Relaxed point defects in GdGaO3 (Pnma)

Each is one defect in a periodic cell, named by the atoms that it adds and removes. Nearby atoms may have rearranged, and its site needn't be the most stable one. Unless it was free, the lattice is the bulk crystal's, which may come from another functional.

One interstitial Fe atom (FeGa16Gd16O48, net moment 2 μB), relaxed in r2SCAN with the lattice free:
81
Lattice="0.0125 0.0245 10.672 5.618 7.6553 -5.3122 -5.6177 7.6794 5.3473" pbc="T T T"
O 4.512 8.053 -3.712
O 2.644 9.584 -2.117
O 3.904 7.323 -1.049
Gd 2.335 5.82 -0.15
Gd 3.172 9.588 0.104
O 0.094 5.783 0.508
O 0.2 13.451 0.522
O 1.674 8.051 1.049
O 1.709 11.125 1.047
O 1.622 3.456 1.081
O -1.097 3.474 1.633
O -1.131 8.058 1.604
O -1.094 11.168 1.623
O 4.476 8.156 1.652
O 3.076 5.718 2.087
Gd 0.383 9.566 2.444
Gd 0.317 1.932 2.605
Ga -2.784 3.831 2.671
Gd -0.378 5.762 2.745
Ga -2.794 7.711 2.682
Ga 2.825 7.666 2.655
Ga 2.708 3.807 2.779
Gd -0.404 13.424 2.814
O 2.619 9.589 3.196
O -2.956 9.65 3.165
O 1.173 7.218 3.704
O 1.196 11.91 3.663
O 1.098 4.266 3.754
O -1.817 12.04 4.197
O -1.684 4.234 4.273
O -1.671 7.264 4.26
O 3.948 7.331 4.307
O -0.16 9.459 4.67
O -0.177 1.963 4.84
Ga 0.443 11.146 5.178
Ga -0.008 3.873 5.346
Gd -3.118 5.754 5.278
Gd 2.446 5.798 5.255
Ga 0.002 7.647 5.324
Ga 0.014 0.089 5.357
Ga -5.547 7.715 5.408
Gd 3.275 9.526 5.398
Gd -2.483 9.604 5.41
O 0.153 5.774 5.855
O 0.26 13.667 6.028
Fe -1.061 12.314 6.243
O 1.682 3.521 6.406
O 1.69 8.098 6.386
O 1.895 11.038 6.38
O -3.917 8.116 6.457
O -1.118 3.499 6.939
O -1.115 8.049 6.943
O -1.439 10.772 7.141
O -2.64 5.786 7.492
O 2.952 5.839 7.454
Gd 0.381 1.995 7.918
Ga -2.773 3.848 7.988
Ga 2.777 3.918 7.999
Ga -2.841 7.716 8.049
Ga 2.812 7.72 8.002
Gd 0.351 9.571 7.958
Gd -0.392 5.798 8.082
Gd -0.264 13.596 8.317
O -3.126 9.573 8.695
O 1.069 7.363 9.037
O 1.062 4.268 9.051
O -4.522 7.268 9.092
O 1.134 11.909 9.072
O -1.688 4.237 9.613
O -1.704 7.315 9.614
O -1.703 11.943 9.675
O -0.108 1.946 10.159
O -0.169 9.622 10.191
Gd -3.158 5.813 10.607
Ga -0.005 3.875 10.686
Ga -0.047 7.7 10.653
Ga 0.01 11.555 10.685
Gd -2.452 9.669 10.834
O -3.91 8.184 11.784
O -2.65 5.792 12.833
O -4.393 7.411 14.486
